Relaxed crystal structures

TaVCo2As2 (Pmn21), relaxed in r2SCAN:
{"group": "Pmn2_1", "cell": {"a": 3.72, "b": 6.12, "c": 7.01}, "sites": [["V", "2a", 0, 0.7805, 0.679], ["Ta", "2a", 0, 0.2681, 0.8296], ["Co", "2a", 0, 0.8931, 0.0728], ["Co", "2a", 0, 0.3975, 0.4464], ["As", "2a", 0, 0.511, 0.1315], ["As", "2a", 0, 0.0297, 0.3851]]}

VFeCo2As2 (Pmn21), relaxed in r2SCAN:
{"group": "Pmn2_1", "cell": {"a": 3.725, "b": 6.002, "c": 6.876}, "sites": [["V", "2a", 0, 0.7787, 0.679], ["Fe", "2a", 0, 0.2687, 0.8108], ["Co", "2a", 0, 0.8904, 0.054], ["Co", "2a", 0, 0.3945, 0.4345], ["As", "2a", 0, 0.5084, 0.1142], ["As", "2a", 0, 0.0112, 0.3719]]}

VCoAs2 (P-3m1), relaxed in r2SCAN:
{"group": "P-3m1", "cell": {"a": 3.581, "c": 5.417}, "sites": [["V", "1a", 0, 0, 0], ["Co", "1b", 0, 0, 0.5], ["As", "2d", "1/3", "2/3", 0.2838]]}

VCoSbAs (P3m1), relaxed in r2SCAN:
{"group": "P3m1", "cell": {"a": 3.745, "c": 5.583}, "sites": [["V", "1a", 0, 0, 0], ["Co", "1a", 0, 0, 0.462], ["As", "1b", "1/3", "2/3", 0.2638], ["Sb", "1c", "2/3", "1/3", 0.6936]]}

VCoAsTe (P3m1), relaxed in r2SCAN:
{"group": "P3m1", "cell": {"a": 3.843, "c": 5.566}, "sites": [["V", "1a", 0, 0, 0], ["Co", "1a", 0, 0, 0.4547], ["As", "1b", "1/3", "2/3", 0.2428], ["Te", "1c", "2/3", "1/3", 0.7038]]}

HfCoAs2 (P-3m1), relaxed in r2SCAN:
{"group": "P-3m1", "cell": {"a": 3.698, "c": 5.737}, "sites": [["Hf", "1a", 0, 0, 0], ["Co", "1b", 0, 0, 0.5], ["As", "2d", "1/3", "2/3", 0.2936]]}
